Relaxed point defects in HfTi2C3 (Immm)

Each is one defect in a periodic cell, named by the atoms that it adds and removes. Nearby atoms may have rearranged, and its site needn't be the most stable one. Unless it was free, the lattice is the bulk crystal's, which may come from another functional.

One interstitial H atom (C6HHf2Ti4), relaxed in r2SCAN with the lattice free:
13
Lattice="1.5855 -2.2736 -4.7329 -1.5875 2.2125 -4.7046 3.1732 4.4862 0.0296" pbc="T T T"
Ti 1.591 2.075 -7.898
H 1.591 3.746 -6.918
C -0.003 2.152 -6.355
Ti 0.069 -0.045 -6.268
C 3.175 2.156 -6.344
C 1.589 -0.073 -4.738
Hf 1.583 2.178 -4.728
C 1.588 4.411 -4.692
Hf 1.592 6.642 -4.697
C 0.001 2.19 -3.082
C 3.172 2.219 -3.121
Ti 3.17 4.432 -3.107
Ti 1.517 2.225 -1.549

One interstitial B atom (BC36Hf12Ti24), relaxed in r2SCAN with the lattice free:
73
Lattice="0 -8.9309 -0.0037 0 -4.4616 9.4312 -9.4579 8.927 -9.4294" pbc="T T T"
Ti -7.887 6.695 -7.864
C -7.845 0.013 -7.817
C -7.891 4.464 -7.806
Ti -9.205 0.125 -6.281
C -9.429 2.244 -6.348
Ti -6.37 4.483 -6.301
C -4.757 -4.451 -4.714
Hf -7.891 -2.227 -4.715
Hf -4.76 -2.212 -4.7
C -7.851 0.014 -4.712
Hf -7.847 2.253 -4.698
C -7.897 4.47 -4.727
Ti -6.314 -4.465 -3.134
Ti -3.182 -4.488 -3.128
C -9.444 -2.261 -3.06
C -3.15 -2.262 -3.098
C -6.317 -2.241 -3.085
Ti -9.425 -0.022 -3.126
Ti -6.294 0 -3.132
Ti -3.161 -0.044 -3.121
C -6.291 2.224 -3.083
C -3.164 2.204 -3.058
Ti -9.446 4.421 -3.119
C -4.722 -4.482 -1.655
C -7.885 -0.017 -1.653
Ti -7.87 -2.253 -1.581
Ti -4.737 -2.241 -1.582
C -4.723 -0.019 -1.627
Ti -7.87 2.225 -1.58
Ti -4.737 2.212 -1.58
C -7.885 4.447 -1.625
Ti -1.575 -6.74 -1.541
C -3.141 -6.728 0.01
C -0.009 -6.728 0.01
Hf -6.296 -4.471 -0.018
Hf -3.164 -4.506 -0.031
C -3.15 -2.268 -0.017
C -6.292 -2.238 -0.002
Hf -9.444 -0.04 -0.029
Hf -6.312 -0.006 -0.016
Hf -3.157 -0.029 0.005
C -6.315 2.227 0
Hf -9.451 4.436 0.007
Ti -1.575 -2.397 1.408
Ti -4.759 -6.682 1.556
Ti -1.575 -6.703 1.568
C -4.717 -4.463 1.624
C -1.575 -4.508 1.606
Ti -7.848 -2.217 1.558
Ti -4.72 -2.232 1.565
C -4.762 0.017 1.616
C -1.575 -0.091 1.731
Ti -3.402 -8.802 3.148
C -6.333 -6.686 3.076
C -3.179 -6.683 3.081
Ti -3.135 -4.49 3.14
Ti -0.014 -4.49 3.14
Ti -6.237 -4.444 3.129
C -6.275 -2.221 3.078
C -3.056 -2.145 3.08
C -0.093 -2.145 3.08
B -1.575 -0.993 3.052
C -1.575 -9.018 4.513
Hf -1.575 -6.742 4.691
C -4.711 -4.457 4.702
C -1.575 -4.516 4.713
Hf -4.716 -2.223 4.718
Hf -1.575 -2.338 4.858
C 0 -6.724 6.333
C -1.575 -8.954 7.756
Ti -1.575 -6.735 7.807
C -1.575 -4.494 7.818
C 0 -6.73 9.415

One interstitial O atom (C36Hf12OTi24), relaxed in r2SCAN with the lattice free:
73
Lattice="0 -8.8973 0 9.4755 -4.4486 0 -9.4755 8.8972 9.4996" pbc="T T T"
C 6.313 -11.11 0.004
C 6.313 -6.661 0.004
Hf -0.003 -4.437 0.018
Hf 3.153 -4.437 0.018
C 1.575 -8.886 1.505
Ti 7.87 -11.097 1.562
C 4.762 -8.886 1.585
Ti 1.575 -6.685 1.551
Ti 7.87 -6.674 1.562
Ti 4.756 -6.648 1.562
C -1.586 -4.437 1.629
C 1.575 -4.437 1.645
C 4.737 -4.437 1.629
C 7.864 -4.437 1.585
Ti 1.575 -2.189 1.551
Ti 4.756 -2.225 1.562
Ti 3.361 -8.886 3.05
C -0.019 -6.669 3.088
C 3.17 -6.669 3.088
C 6.313 -6.661 3.091
Ti -3.118 -4.437 3.15
Ti 6.268 -4.437 3.15
C -0.019 -2.205 3.088
C 3.17 -2.205 3.088
C 6.313 -2.213 3.091
Ti -0.211 0.012 3.05
Ti 0.002 -4.437 3.154
Ti 3.148 -4.437 3.154
O 1.575 0.012 3.867
C 4.741 -8.886 4.714
Hf 1.575 -6.686 4.75
Hf 4.735 -6.664 4.735
C -1.58 -4.437 4.722
C 1.575 -4.437 4.745
C 4.73 -4.437 4.722
Hf -1.585 -2.21 4.735
Hf 1.575 -2.188 4.75
Hf 4.735 -2.21 4.735
C -1.591 0.012 4.714
Hf -1.585 2.234 4.735
C 1.575 0.012 5.22
Ti -3.158 -4.437 6.334
Ti -0.002 -4.437 6.323
Ti 3.152 -4.437 6.323
Ti -3.167 0.012 6.334
C -6.311 -2.196 6.403
C -3.163 -2.213 6.381
C -0.015 -2.229 6.403
Ti -0.043 0.012 6.447
C -6.311 2.22 6.403
C -3.163 2.236 6.381
C -0.015 2.252 6.403
Ti -6.282 4.46 6.447
C -1.593 -4.437 7.832
C 1.575 -4.437 7.825
C -4.732 0.012 7.832
Ti -4.744 -2.209 7.886
Ti -1.581 -2.217 7.886
Ti 1.575 -2.225 7.916
C -1.61 0.012 7.859
C 1.575 0.012 7.898
Ti -4.744 2.232 7.886
Ti -1.581 2.24 7.886
Ti 1.575 2.249 7.916
C -4.715 4.46 7.86
Hf -0.01 -4.437 9.462
C -0.008 -2.212 9.483
Hf -6.315 0.012 9.462
Hf -3.162 0.012 9.471
C -6.317 2.236 9.484
C -0.008 2.236 9.483
Hf -3.163 4.46 9.471
C -6.317 6.684 9.484

One interstitial F atom (C36FHf12Ti24), relaxed in r2SCAN with the lattice free:
73
Lattice="-0.0411 -8.9273 0.0388 9.4408 -4.4202 0.0313 -9.4083 8.8429 9.4275" pbc="T T T"
Hf -0.012 -4.456 0.048
C 3.174 -2.266 0.021
C -0.036 -2.237 0.035
Hf 0.029 -0.009 0.042
C 6.272 -11.162 0.081
Hf 3.103 -8.963 0.099
Hf 6.276 -8.997 0.09
C -0.007 -6.695 0.061
C 3.142 -6.724 0.07
Hf 3.16 -4.503 0.059
Hf 6.358 -4.41 0.07
F 6.281 -6.785 0.387
Ti 1.608 -2.256 1.632
Ti 4.735 -2.248 1.627
C 4.704 -8.919 1.717
Ti -1.577 -6.709 1.658
Ti 1.525 -6.702 1.654
C -1.589 -4.478 1.681
C 1.586 -4.474 1.678
C 4.747 -4.485 1.674
Ti -1.449 -2.248 1.741
C -1.56 -0.041 1.668
C 1.591 -0.012 1.683
Ti 4.593 -6.714 1.779
C 0.014 -2.242 3.133
C 3.161 -2.241 3.133
C 6.312 -2.224 3.148
C -0.025 -6.709 3.162
C 3.132 -6.697 3.165
C 6.291 -6.677 3.156
Ti -3.159 -4.474 3.165
Ti 0.016 -4.491 3.205
Ti 3.127 -4.464 3.206
Ti -3.14 -0.033 3.183
Ti 0.035 -0.003 3.193
Ti 3.147 -0.022 3.191
C -1.562 -4.463 4.749
Hf 4.719 -2.227 4.741
Hf -1.545 2.228 4.732
Hf 1.55 -6.715 4.798
C -4.726 -4.492 4.772
C 1.583 -4.482 4.775
Hf -4.739 -2.25 4.769
Hf -1.55 -2.217 4.767
Hf 1.573 -2.25 4.767
C -4.709 -0.035 4.765
C -1.571 0.003 4.79
C 1.607 -0.014 4.77
Ti -3.08 -4.313 6.173
Ti 3.096 -4.524 6.345
Ti 0.013 -0.031 6.349
Ti 3.141 -0.015 6.313
Ti 0.017 -4.468 6.369
C -6.298 -2.315 6.412
C -3.139 -2.221 6.386
C 0.016 -2.235 6.412
Ti -3.135 -0.064 6.368
C -6.319 2.134 6.369
C 0.019 2.212 6.402
C -3.185 2.322 6.483
C -3.445 3.223 7.59
Ti -5.02 1.958 7.844
Ti -1.398 2.237 7.827
C -4.562 4.206 7.779
C 1.574 -4.516 7.883
C -1.483 -4.412 7.858
Ti -4.704 -2.284 7.916
Ti -1.546 -2.288 7.928
Ti 1.514 -2.27 7.924
C -4.719 -0.106 7.881
C -1.569 0.021 7.882
C 1.612 -0.038 7.863
Ti -7.782 6.596 7.879

One interstitial N atom (C36Hf12NTi24), relaxed in r2SCAN with the lattice free:
73
Lattice="0 8.9102 0 -0.0485 -4.4551 -9.4798 -9.4381 8.9102 9.4311" pbc="T T T"
C -0.05 -2.238 -9.473
Ti -1.621 -2.238 -7.885
C -1.612 0.009 -7.848
Ti -1.714 2.217 -7.793
C -1.612 4.425 -7.848
Ti -3.198 -0.013 -6.33
Ti -3.198 4.447 -6.33
Hf -4.763 2.217 -4.751
C -4.769 4.438 -4.758
Hf -4.767 6.672 -4.755
Hf -1.608 6.672 -4.774
C -4.769 8.906 -4.758
C -1.604 -0.008 -4.746
Hf -1.597 2.217 -4.72
C -1.604 4.442 -4.746
Ti -0.021 -0.015 -3.154
Ti -6.332 4.447 -3.177
Ti -3.193 4.428 -3.174
Ti -0.021 4.449 -3.154
C -3.242 6.672 -3.175
Ti -6.332 8.897 -3.177
Ti -3.193 8.917 -3.174
C -6.348 2.217 -3.123
C -3.187 2.217 -3.112
C -0.017 2.217 -3.083
C -6.349 6.672 -3.112
C -0.029 6.672 -3.116
Ti -1.795 6.672 -1.772
C -1.613 0.011 -1.667
C -4.755 4.439 -1.659
C -1.613 4.423 -1.667
C -4.755 8.905 -1.659
Ti -7.815 11.127 -1.713
Ti -4.731 2.217 -1.592
Ti -1.59 2.217 -1.59
Ti -7.905 6.672 -1.62
Ti -4.785 6.672 -1.607
C -0.438 6.672 -0.418
C -3.164 2.217 -0.006
Hf -6.311 4.444 -0.016
Hf -3.165 4.446 -0.01
Hf -9.482 4.503 -0.037
C -6.323 6.672 -0.02
C -3.199 6.672 -0.022
Hf -9.482 8.842 -0.037
Hf -6.311 8.901 -0.016
Hf -3.165 8.899 -0.01
C -6.292 11.127 -0.007
N -9.059 11.127 0.38
C -4.724 4.449 1.631
Ti -7.884 6.672 1.567
Ti -4.746 6.672 1.568
C -7.871 8.885 1.633
C -4.724 8.896 1.631
Ti -4.693 11.127 1.578
C -7.871 13.37 1.633
Ti -7.699 11.127 1.733
Ti -6.285 4.462 3.149
C -9.464 6.672 3.054
C -6.297 6.672 3.083
C -3.135 6.672 3.095
Ti -9.459 8.906 3.128
Ti -6.285 8.882 3.149
C -9.454 11.127 3.089
C -6.254 11.127 3.133
C -3.135 11.127 3.082
Ti -9.459 13.348 3.128
Hf -7.883 6.672 4.696
C -7.878 8.898 4.718
Hf -7.873 11.127 4.747
C -7.878 13.356 4.718
C -7.866 8.88 7.823
C -7.866 13.374 7.823
